Relaxed structures from a DFT study of SiH3(NMe2) adsorbed on bare rutile TiO2(110)

They can include metastable forms and reference structures, such as a clean host or a free molecule. Learned potentials proposed many of the starting structures, and made any amorphous part.

A slab (C2H21NO78SiTi36), relaxed in r2SCAN+rVV10 with the first 54 atoms held:
139
Lattice="10.9719 0 0 3.3121 10.4601 0 0 0 31" pbc="T T F"
H 0.693 0.504 5
H 3.074 2.247 5
H 5.455 3.991 5
H 7.835 5.734 5
H 10.216 7.477 5
H 12.597 9.221 5
H 6.201 1.511 5.433
O 2.484 1.582 5.391
O 4.865 3.325 5.391
H 8.581 3.255 5.433
H 10.962 4.998 5.433
O 7.245 5.068 5.391
H 2.371 6.741 5.433
O 9.626 6.812 5.391
H 4.751 8.485 5.433
O 12.007 8.555 5.391
H 7.132 10.228 5.433
O 3.415 10.299 5.391
O 6.676 0.872 6.001
O 9.057 2.615 6.001
O 11.438 4.358 6.001
O 2.846 6.102 6.001
O 5.227 7.845 6.001
O 7.608 9.588 6.001
Ti 0 0 7.27
Ti 5.486 0 7.27
O 9.032 0.152 7.27
O 4.321 1.591 7.27
Ti 2.381 1.743 7.27
Ti 7.867 1.743 7.27
O 11.413 1.895 7.27
O 6.701 3.335 7.27
Ti 4.761 3.487 7.27
Ti 10.247 3.487 7.27
O 2.821 3.639 7.27
O 9.082 5.078 7.27
Ti 1.656 5.23 7.27
Ti 7.142 5.23 7.27
O 5.202 5.382 7.27
O 11.463 6.821 7.27
Ti 4.037 6.973 7.27
Ti 9.523 6.973 7.27
O 7.583 7.125 7.27
O 2.871 8.565 7.27
Ti 6.417 8.717 7.27
Ti 11.903 8.717 7.27
O 9.963 8.869 7.27
O 5.252 10.308 7.27
O 6.676 0.872 8.538
O 9.057 2.615 8.538
O 11.438 4.358 8.538
O 2.846 6.102 8.538
O 5.227 7.845 8.538
O 7.608 9.588 8.538
O 2.394 1.724 9.299
O 4.783 3.473 9.301
O 7.168 5.218 9.296
O 9.566 6.974 9.309
O 11.93 8.707 9.332
O 3.313 10.431 9.319
Ti 1.195 0.823 10.444
Ti 8.39 6.093 10.431
O 11.02 2.435 10.542
Ti 3.597 2.576 10.454
O 2.433 4.174 10.536
Ti 5.992 4.332 10.457
O 4.819 5.92 10.535
O 7.198 7.668 10.535
Ti 10.785 7.842 10.536
O 9.571 9.412 10.548
O 8.644 0.7 10.556
O 4.736 1.029 10.553
O 7.122 2.776 10.555
O 9.507 4.518 10.555
O 11.885 6.253 10.573
O 3.296 7.998 10.574
Ti 13.098 9.537 10.555
O 5.67 9.743 10.558
Ti 6.706 0.843 10.663
Ti 9.085 2.592 10.671
Ti 11.465 4.332 10.671
Ti 2.878 6.069 10.663
Ti 5.255 7.82 10.669
Ti 7.635 9.56 10.665
O 2.389 1.738 11.832
O 4.775 3.48 11.832
O 7.162 5.23 11.83
O 9.526 6.967 11.842
O 0.02 0.002 11.865
O 11.914 8.709 11.905
O 6.697 0.849 12.505
O 9.08 2.609 12.524
O 11.465 4.321 12.525
O 2.885 6.062 12.509
O 5.263 7.816 12.517
O 7.629 9.568 12.519
Ti 2.391 1.726 13.617
Ti 4.785 3.465 13.619
Ti 7.168 5.224 13.615
Ti 9.546 6.959 13.629
Ti 3.329 10.447 13.669
O 4.302 1.616 13.931
O 6.697 3.369 13.931
O 11.448 6.817 13.926
O 2.887 8.579 13.944
Ti 11.925 8.693 13.86
O 5.249 10.333 13.949
O 9.076 0.106 13.973
Ti 7.884 1.751 13.966
O 11.464 1.843 13.974
Ti 10.268 3.473 14.016
O 2.877 3.579 13.959
O 9.075 5.104 13.962
Ti 1.687 5.19 13.968
O 5.257 5.32 13.956
Ti 4.082 6.936 13.967
O 7.636 7.071 13.965
Ti 6.446 8.704 14.001
O 9.996 8.804 14.001
Ti 8.803 10.457 13.969
O 6.648 0.926 15.02
O 2.877 6.078 15.04
O 9.069 2.594 15.071
O 11.466 4.352 15.07
O 5.258 7.816 15.054
O 7.631 9.585 15.067
H 14.15 10.255 16.056
N 12.007 8.662 16.294
H 12.31 6.561 16.493
H 10.614 7.087 16.534
H 10.062 9.468 16.542
H 8.047 0.2 16.65
C 11.633 7.332 16.844
H 3.568 7.942 16.81
Si 13.646 9.1 16.859
C 11.072 9.644 16.906
H 11.644 7.358 17.941
H 11.08 9.53 17.995
H 13.503 9.597 18.251

A slab (C2H21NO78SiTi36), relaxed in r2SCAN+rVV10 with the first 54 atoms held:
139
Lattice="10.9719 0 0 3.3121 10.4601 0 0 0 31" pbc="T T F"
H 0.693 0.504 5
H 3.074 2.247 5
H 5.455 3.991 5
H 7.835 5.734 5
H 10.216 7.477 5
H 12.597 9.221 5
H 6.201 1.511 5.433
O 2.484 1.582 5.391
O 4.865 3.325 5.391
H 8.581 3.255 5.433
H 10.962 4.998 5.433
O 7.245 5.068 5.391
H 2.371 6.741 5.433
O 9.626 6.812 5.391
H 4.751 8.485 5.433
O 12.007 8.555 5.391
H 7.132 10.228 5.433
O 3.415 10.299 5.391
O 6.676 0.872 6.001
O 9.057 2.615 6.001
O 11.438 4.358 6.001
O 2.846 6.102 6.001
O 5.227 7.845 6.001
O 7.608 9.588 6.001
Ti 0 0 7.27
Ti 5.486 0 7.27
O 9.032 0.152 7.27
O 4.321 1.591 7.27
Ti 2.381 1.743 7.27
Ti 7.867 1.743 7.27
O 11.413 1.895 7.27
O 6.701 3.335 7.27
Ti 4.761 3.487 7.27
Ti 10.247 3.487 7.27
O 2.821 3.639 7.27
O 9.082 5.078 7.27
Ti 1.656 5.23 7.27
Ti 7.142 5.23 7.27
O 5.202 5.382 7.27
O 11.463 6.821 7.27
Ti 4.037 6.973 7.27
Ti 9.523 6.973 7.27
O 7.583 7.125 7.27
O 2.871 8.565 7.27
Ti 6.417 8.717 7.27
Ti 11.903 8.717 7.27
O 9.963 8.869 7.27
O 5.252 10.308 7.27
O 6.676 0.872 8.538
O 9.057 2.615 8.538
O 11.438 4.358 8.538
O 2.846 6.102 8.538
O 5.227 7.845 8.538
O 7.608 9.588 8.538
O 2.423 1.744 9.318
O 4.779 3.469 9.332
O 7.144 5.199 9.31
O 9.542 6.956 9.296
O 11.926 8.703 9.301
O 3.342 10.451 9.299
Ti 1.253 0.864 10.444
Ti 8.34 6.056 10.431
O 8.649 0.691 10.536
O 11.027 2.439 10.541
Ti 5.95 4.299 10.536
O 4.813 5.928 10.547
O 7.191 7.663 10.535
Ti 10.743 7.81 10.457
O 9.576 9.404 10.535
Ti 13.14 9.564 10.454
O 4.744 1.023 10.575
Ti 3.637 2.607 10.557
O 7.127 2.767 10.574
O 2.426 4.181 10.555
O 9.498 4.511 10.557
O 11.879 6.26 10.556
O 3.292 8.006 10.554
O 5.675 9.746 10.559
Ti 6.708 0.838 10.664
Ti 9.086 2.588 10.673
Ti 11.462 4.331 10.671
Ti 2.876 6.071 10.663
Ti 5.256 7.817 10.666
Ti 7.634 9.562 10.669
O 0.015 0 11.832
O 7.159 5.235 11.843
O 9.529 6.964 11.83
O 11.918 8.711 11.832
O 2.386 1.734 11.865
O 4.778 3.483 11.905
O 6.713 0.829 12.51
O 9.095 2.584 12.524
O 11.448 4.34 12.524
O 2.873 6.081 12.505
O 5.25 7.824 12.52
O 7.635 9.552 12.517
Ti 7.162 5.211 13.629
Ti 9.532 6.955 13.615
Ti 11.929 8.695 13.619
Ti 3.337 10.453 13.617
Ti 2.401 1.731 13.668
O 4.314 1.589 13.945
O 6.721 3.355 13.926
Ti 4.789 3.47 13.863
O 11.443 6.844 13.928
O 2.865 8.597 13.93
O 5.241 10.326 13.949
O 9.084 0.089 13.961
Ti 7.907 1.709 13.97
O 11.459 1.838 13.976
Ti 10.266 3.471 14.016
O 2.863 3.59 13.974
O 9.072 5.1 13.961
Ti 1.656 5.224 13.966
O 5.265 5.339 14.002
Ti 4.05 6.977 13.969
O 7.63 7.065 13.966
Ti 6.433 8.694 14.001
O 10.018 8.805 13.959
Ti 8.831 10.414 13.967
O 6.7 0.844 15.04
O 2.814 6.153 15.02
O 9.066 2.594 15.07
O 11.464 4.348 15.071
O 5.235 7.83 15.068
O 7.637 9.557 15.054
H 2.634 1.808 16.064
N 4.794 3.381 16.294
H 6.712 2.473 16.494
H 6.709 4.249 16.535
H 4.597 5.478 16.547
H 3.074 4.59 16.645
H 4.734 0.747 16.806
C 6.174 3.347 16.845
Si 3.891 1.944 16.859
C 4.128 4.564 16.907
H 6.145 3.346 17.941
H 4.228 4.519 17.996
H 3.469 2.228 18.254

A slab (C2H21NO78SiTi36), relaxed in r2SCAN+rVV10 with the first 54 atoms held:
139
Lattice="10.9719 0 0 3.3121 10.4601 0 0 0 31" pbc="T T F"
H 0.693 0.504 5
H 3.074 2.247 5
H 5.455 3.991 5
H 7.835 5.734 5
H 10.216 7.477 5
H 12.597 9.221 5
H 6.201 1.511 5.433
O 2.484 1.582 5.391
O 4.865 3.325 5.391
H 8.581 3.255 5.433
H 10.962 4.998 5.433
O 7.245 5.068 5.391
H 2.371 6.741 5.433
O 9.626 6.812 5.391
H 4.751 8.485 5.433
O 12.007 8.555 5.391
H 7.132 10.228 5.433
O 3.415 10.299 5.391
O 6.676 0.872 6.001
O 9.057 2.615 6.001
O 11.438 4.358 6.001
O 2.846 6.102 6.001
O 5.227 7.845 6.001
O 7.608 9.588 6.001
Ti 0 0 7.27
Ti 5.486 0 7.27
O 9.032 0.152 7.27
O 4.321 1.591 7.27
Ti 2.381 1.743 7.27
Ti 7.867 1.743 7.27
O 11.413 1.895 7.27
O 6.701 3.335 7.27
Ti 4.761 3.487 7.27
Ti 10.247 3.487 7.27
O 2.821 3.639 7.27
O 9.082 5.078 7.27
Ti 1.656 5.23 7.27
Ti 7.142 5.23 7.27
O 5.202 5.382 7.27
O 11.463 6.821 7.27
Ti 4.037 6.973 7.27
Ti 9.523 6.973 7.27
O 7.583 7.125 7.27
O 2.871 8.565 7.27
Ti 6.417 8.717 7.27
Ti 11.903 8.717 7.27
O 9.963 8.869 7.27
O 5.252 10.308 7.27
O 6.676 0.872 8.538
O 9.057 2.615 8.538
O 11.438 4.358 8.538
O 2.846 6.102 8.538
O 5.227 7.845 8.538
O 7.608 9.588 8.538
O 2.397 1.726 9.311
O 4.779 3.472 9.306
O 7.163 5.218 9.306
O 9.543 6.96 9.306
O 11.927 8.706 9.305
O 3.339 10.451 9.311
Ti 1.229 0.837 10.495
Ti 3.599 2.572 10.471
Ti 5.985 4.319 10.46
O 4.813 5.921 10.547
Ti 8.371 6.066 10.466
O 7.196 7.665 10.548
Ti 10.757 7.814 10.46
O 9.578 9.41 10.547
Ti 13.142 9.561 10.47
O 8.643 0.694 10.551
O 4.741 1.028 10.564
O 11.024 2.437 10.56
O 7.118 2.772 10.56
O 2.432 4.181 10.551
O 9.501 4.517 10.56
O 11.883 6.261 10.56
O 3.292 8.001 10.564
O 5.673 9.745 10.574
Ti 6.707 0.84 10.684
Ti 9.086 2.584 10.683
Ti 11.468 4.329 10.683
Ti 2.877 6.07 10.683
Ti 5.258 7.811 10.684
Ti 7.64 9.556 10.683
O 2.405 1.744 11.849
O 4.778 3.485 11.841
O 7.156 5.223 11.844
O 9.538 6.967 11.844
O 11.914 8.709 11.841
O 3.316 10.447 11.849
O 6.699 0.852 12.531
O 9.065 2.605 12.527
O 11.454 4.355 12.526
O 2.868 6.082 12.531
O 5.254 7.807 12.527
O 7.646 9.559 12.527
Ti 4.778 3.477 13.633
Ti 7.16 5.215 13.636
Ti 9.544 6.96 13.636
Ti 11.92 8.707 13.634
Ti 2.402 1.729 13.667
Ti 3.331 10.446 13.665
O 4.323 1.623 13.944
O 11.454 1.852 13.898
O 2.853 8.582 13.946
O 5.252 10.319 13.879
O 9.072 0.094 13.963
Ti 7.882 1.731 14.009
O 6.692 3.364 13.963
Ti 10.265 3.476 14.003
O 2.877 3.592 13.963
O 9.071 5.105 13.964
Ti 1.676 5.221 14.009
O 5.255 5.331 13.976
O 11.45 6.847 13.963
Ti 4.056 6.96 14.014
O 7.633 7.07 13.975
Ti 6.444 8.694 14
O 10.008 8.812 13.976
Ti 8.819 10.447 14.014
O 6.695 0.86 15.081
O 9.082 2.597 15.074
O 11.458 4.339 15.074
O 2.863 6.089 15.081
O 5.236 7.854 15.075
O 7.608 9.592 15.075
H 0.238 0.079 15.917
H 2.273 1.543 15.896
Si 1.241 0.842 16.739
H 5.306 10.272 17.5
H 9.551 0.982 17.58
N 11.365 2.042 17.57
H 1.999 3.397 17.551
H 11.383 4.129 17.749
H 9.395 2.725 17.76
C 10.004 1.861 18.041
C 11.997 3.267 18.026
H 9.964 1.741 19.131
H 1.169 3.27 19.114

A slab (C2H21NO78SiTi36), relaxed in r2SCAN+rVV10 with the first 54 atoms held:
139
Lattice="10.9719 0 0 3.3121 10.4601 0 0 0 31" pbc="T T F"
H 0.693 0.504 5
H 3.074 2.247 5
H 5.455 3.991 5
H 7.835 5.734 5
H 10.216 7.477 5
H 12.597 9.221 5
H 6.201 1.511 5.433
O 2.484 1.582 5.391
O 4.865 3.325 5.391
H 8.581 3.255 5.433
H 10.962 4.998 5.433
O 7.245 5.068 5.391
H 2.371 6.741 5.433
O 9.626 6.812 5.391
H 4.751 8.485 5.433
O 12.007 8.555 5.391
H 7.132 10.228 5.433
O 3.415 10.299 5.391
O 6.676 0.872 6.001
O 9.057 2.615 6.001
O 11.438 4.358 6.001
O 2.846 6.102 6.001
O 5.227 7.845 6.001
O 7.608 9.588 6.001
Ti 0 0 7.27
Ti 5.486 0 7.27
O 9.032 0.152 7.27
O 4.321 1.591 7.27
Ti 2.381 1.743 7.27
Ti 7.867 1.743 7.27
O 11.413 1.895 7.27
O 6.701 3.335 7.27
Ti 4.761 3.487 7.27
Ti 10.247 3.487 7.27
O 2.821 3.639 7.27
O 9.082 5.078 7.27
Ti 1.656 5.23 7.27
Ti 7.142 5.23 7.27
O 5.202 5.382 7.27
O 11.463 6.821 7.27
Ti 4.037 6.973 7.27
Ti 9.523 6.973 7.27
O 7.583 7.125 7.27
O 2.871 8.565 7.27
Ti 6.417 8.717 7.27
Ti 11.903 8.717 7.27
O 9.963 8.869 7.27
O 5.252 10.308 7.27
O 6.676 0.872 8.538
O 9.057 2.615 8.538
O 11.438 4.358 8.538
O 2.846 6.102 8.538
O 5.227 7.845 8.538
O 7.608 9.588 8.538
O 2.404 1.724 9.311
O 4.785 3.474 9.311
O 7.159 5.22 9.311
O 9.54 6.965 9.31
O 11.924 8.704 9.31
O 3.337 10.444 9.311
O 8.645 0.7 10.54
Ti 1.212 0.859 10.471
Ti 3.597 2.6 10.467
Ti 9.052 2.592 10.521
O 2.427 4.182 10.533
Ti 5.964 4.355 10.473
Ti 11.465 4.359 10.524
Ti 8.346 6.098 10.468
O 11.881 6.254 10.548
Ti 10.726 7.847 10.469
Ti 13.114 9.575 10.469
O 4.756 1.028 10.588
O 11.019 2.442 10.565
O 7.127 2.773 10.556
O 9.505 4.511 10.577
O 4.794 5.924 10.569
Ti 2.863 6.095 10.617
O 7.187 7.674 10.57
O 3.285 7.985 10.581
O 9.578 9.426 10.576
O 5.676 9.737 10.585
Ti 6.69 0.862 10.696
Ti 5.243 7.837 10.682
Ti 7.622 9.579 10.667
O 2.416 1.731 11.85
O 9.537 6.987 11.849
O 4.775 3.481 11.869
O 7.136 5.235 11.852
O 11.919 8.71 11.868
O 3.33 10.43 11.852
O 9.014 2.554 12.522
O 11.513 4.381 12.515
O 6.742 0.89 12.601
O 2.817 6.051 12.591
O 5.234 7.821 12.579
O 7.635 9.578 12.576
Ti 10.26 3.467 13.511
Ti 2.403 1.73 13.634
Ti 7.157 5.227 13.638
Ti 9.54 6.965 13.632
Ti 3.337 10.443 13.638
Ti 4.785 3.475 13.657
Ti 11.922 8.713 13.655
O 11.449 1.865 13.833
O 9.086 5.089 13.825
Ti 1.756 5.274 13.949
O 9.094 0.118 14.023
O 4.326 1.622 13.987
O 6.712 3.37 14.017
O 2.847 3.583 14.028
O 5.237 5.333 13.995
O 11.443 6.83 14.019
Ti 4.093 6.989 14.041
O 7.643 7.067 14.033
O 2.859 8.579 13.989
Ti 6.456 8.719 14.027
O 10.019 8.83 13.995
O 5.239 10.348 14.027
Ti 8.815 10.446 14.021
Ti 7.871 1.722 14.057
O 6.721 0.88 15.129
O 9.245 2.726 15.095
O 11.264 4.223 15.105
O 2.841 6.072 15.125
O 5.252 7.839 15.118
O 7.638 9.587 15.11
Si 10.293 3.526 16.269
H 11.461 6.375 16.569
H 10.798 2.3 16.938
H 9.216 4.308 16.934
H 1.518 4.4 17.294
N 11.547 4.571 17.637
C 11.306 6.022 17.586
H 10.275 6.212 17.886
H 11.981 6.56 18.258
H 11.694 3 19.021
C 11.418 4.052 19.002
H 10.374 4.144 19.309
H 12.042 4.608 19.706

A slab (C2H21NO78SiTi36, net moment 1 μB), relaxed in r2SCAN+rVV10 with the first 54 atoms held:
139
Lattice="10.9719 0 0 3.3121 10.4601 0 0 0 31" pbc="T T F"
H 0.693 0.504 5
H 3.074 2.247 5
H 5.455 3.991 5
H 7.835 5.734 5
H 10.216 7.477 5
H 12.597 9.221 5
H 6.201 1.511 5.433
O 2.484 1.582 5.391
O 4.865 3.325 5.391
H 8.581 3.255 5.433
H 10.962 4.998 5.433
O 7.245 5.068 5.391
H 2.371 6.741 5.433
O 9.626 6.812 5.391
H 4.751 8.485 5.433
O 12.007 8.555 5.391
H 7.132 10.228 5.433
O 3.415 10.299 5.391
O 6.676 0.872 6.001
O 9.057 2.615 6.001
O 11.438 4.358 6.001
O 2.846 6.102 6.001
O 5.227 7.845 6.001
O 7.608 9.588 6.001
Ti 0 0 7.27
Ti 5.486 0 7.27
O 9.032 0.152 7.27
O 4.321 1.591 7.27
Ti 2.381 1.743 7.27
Ti 7.867 1.743 7.27
O 11.413 1.895 7.27
O 6.701 3.335 7.27
Ti 4.761 3.487 7.27
Ti 10.247 3.487 7.27
O 2.821 3.639 7.27
O 9.082 5.078 7.27
Ti 1.656 5.23 7.27
Ti 7.142 5.23 7.27
O 5.202 5.382 7.27
O 11.463 6.821 7.27
Ti 4.037 6.973 7.27
Ti 9.523 6.973 7.27
O 7.583 7.125 7.27
O 2.871 8.565 7.27
Ti 6.417 8.717 7.27
Ti 11.903 8.717 7.27
O 9.963 8.869 7.27
O 5.252 10.308 7.27
O 6.676 0.872 8.538
O 9.057 2.615 8.538
O 11.438 4.358 8.538
O 2.846 6.102 8.538
O 5.227 7.845 8.538
O 7.608 9.588 8.538
O 2.404 1.726 9.311
O 4.782 3.475 9.311
O 7.158 5.222 9.311
O 9.538 6.966 9.31
O 11.924 8.706 9.31
O 3.335 10.444 9.312
O 8.647 0.699 10.543
Ti 1.21 0.861 10.471
Ti 3.599 2.597 10.469
Ti 9.052 2.594 10.517
O 2.429 4.18 10.535
Ti 5.962 4.357 10.473
Ti 11.466 4.361 10.521
Ti 8.346 6.097 10.47
O 11.878 6.258 10.549
Ti 10.723 7.851 10.468
Ti 13.116 9.574 10.471
O 4.753 1.032 10.586
O 11.021 2.439 10.562
O 7.124 2.777 10.556
O 9.501 4.515 10.574
O 4.795 5.922 10.568
Ti 2.86 6.094 10.617
O 7.188 7.672 10.57
O 3.281 7.989 10.58
O 9.58 9.424 10.573
O 5.673 9.742 10.582
Ti 6.692 0.864 10.698
Ti 5.242 7.837 10.684
Ti 7.62 9.578 10.668
O 2.414 1.732 11.846
O 7.134 5.236 11.848
O 9.536 6.989 11.844
O 3.33 10.431 11.849
O 4.774 3.482 11.865
O 11.918 8.712 11.863
O 9.018 2.559 12.518
O 11.507 4.378 12.509
O 6.742 0.892 12.597
O 2.816 6.052 12.587
O 5.232 7.822 12.574
O 7.635 9.58 12.57
Ti 10.263 3.463 13.514
Ti 2.405 1.731 13.634
Ti 7.154 5.225 13.637
Ti 9.539 6.966 13.63
Ti 3.333 10.442 13.638
Ti 4.783 3.478 13.656
Ti 11.921 8.716 13.653
O 11.449 1.866 13.837
O 9.087 5.09 13.824
Ti 1.753 5.274 13.948
O 9.092 0.124 14.021
O 4.324 1.62 13.986
O 6.713 3.369 14.016
O 2.841 3.585 14.025
O 5.236 5.339 13.995
O 11.442 6.828 14.014
Ti 4.09 6.989 14.041
O 7.641 7.069 14.03
O 2.861 8.579 13.989
Ti 6.455 8.719 14.027
O 10.014 8.832 13.995
O 5.239 10.348 14.023
Ti 8.813 10.447 14.021
Ti 7.871 1.725 14.059
O 6.721 0.882 15.128
O 9.241 2.731 15.097
O 11.26 4.23 15.107
O 2.837 6.073 15.123
O 5.251 7.841 15.117
O 7.636 9.587 15.108
Si 10.267 3.561 16.27
H 11.425 6.421 16.52
H 9.174 4.353 16.895
H 10.765 2.353 16.977
H 1.465 4.471 17.326
C 11.239 6.096 17.541
N 11.485 4.647 17.639
H 10.198 6.288 17.802
H 11.889 6.655 18.219
C 11.319 4.166 19.014
H 11.597 3.116 19.069
H 10.268 4.265 19.29
H 11.924 4.743 19.718
